Relaxed structures: Cr(110) on LaOBr(001) (matlockite structure)

The metal film is strained to fit the substrate, and the learned potential PET-MAD placed it. DFT then relaxed the substrate's upper half and the film's two nearest planes, with the rest of the film rigid.

The substrate's slab alone (12 Br, 12 La and 12 O atoms), relaxed in r2SCAN+rVV10:
36
Lattice="4.1434 4.1434 0 -8.2869 4.1434 0 0 0 31.9844" pbc="T T F"
Br -6.217 4.141 5.5
Br -2.073 4.141 5.5
Br 2.07 4.141 5.5
La -0.002 2.07 7.087
La -4.145 6.213 7.087
La -0.002 6.213 7.087
O -2.074 2.07 8.278
O 2.07 2.07 8.278
O -4.146 4.142 8.278
O -0.002 4.142 8.278
O 4.141 4.142 8.278
O -2.074 6.213 8.278
La -6.217 4.142 9.472
La -2.074 4.142 9.472
La 2.07 4.142 9.472
Br -4.143 2.072 10.97
Br 0 2.072 10.97
Br -4.143 6.215 10.97
Br -6.215 4.143 13.006
Br -2.072 4.143 13.006
Br 2.072 4.143 13.006
La -0.002 2.07 14.503
La -4.145 6.213 14.503
La -0.002 6.213 14.503
O -2.074 2.07 15.696
O 2.069 2.07 15.696
O -4.146 4.141 15.696
O -0.003 4.141 15.696
O 4.141 4.141 15.696
O -2.074 6.213 15.696
La -6.218 4.141 16.887
La -2.074 4.141 16.887
La 2.069 4.141 16.887
Br -0.002 2.07 18.474
Br -4.146 6.213 18.474
Br -0.002 6.213 18.474

The strained film alone (32 Cr atoms), relaxed in r2SCAN+rVV10:
32
Lattice="4.1434 4.1434 0 -8.2869 4.1434 0 0 0 31.9844" pbc="T T F"
Cr 1.203 1.62 20.732
Cr -1.387 2.138 20.732
Cr -3.976 2.656 20.732
Cr 3.275 3.692 20.732
Cr 0.685 4.21 20.732
Cr -1.905 4.728 20.732
Cr -4.494 5.246 20.732
Cr -2.423 7.317 20.732
Cr 0.167 0.584 22.79
Cr 2.239 2.656 22.79
Cr -0.351 3.174 22.79
Cr -2.941 3.692 22.79
Cr -5.53 4.21 22.79
Cr 1.721 5.246 22.79
Cr -0.869 5.763 22.79
Cr -3.459 6.281 22.79
Cr 1.203 1.62 24.857
Cr -1.387 2.138 24.856
Cr -3.977 2.656 24.857
Cr 3.274 3.692 24.857
Cr 0.685 4.21 24.856
Cr -1.905 4.728 24.857
Cr -4.495 5.246 24.856
Cr -2.423 7.317 24.856
Cr 0.167 0.584 26.939
Cr 2.238 2.656 26.939
Cr -0.351 3.174 26.939
Cr -2.941 3.692 26.939
Cr -5.531 4.21 26.939
Cr 1.721 5.245 26.939
Cr -0.869 5.763 26.939
Cr -3.459 6.281 26.939
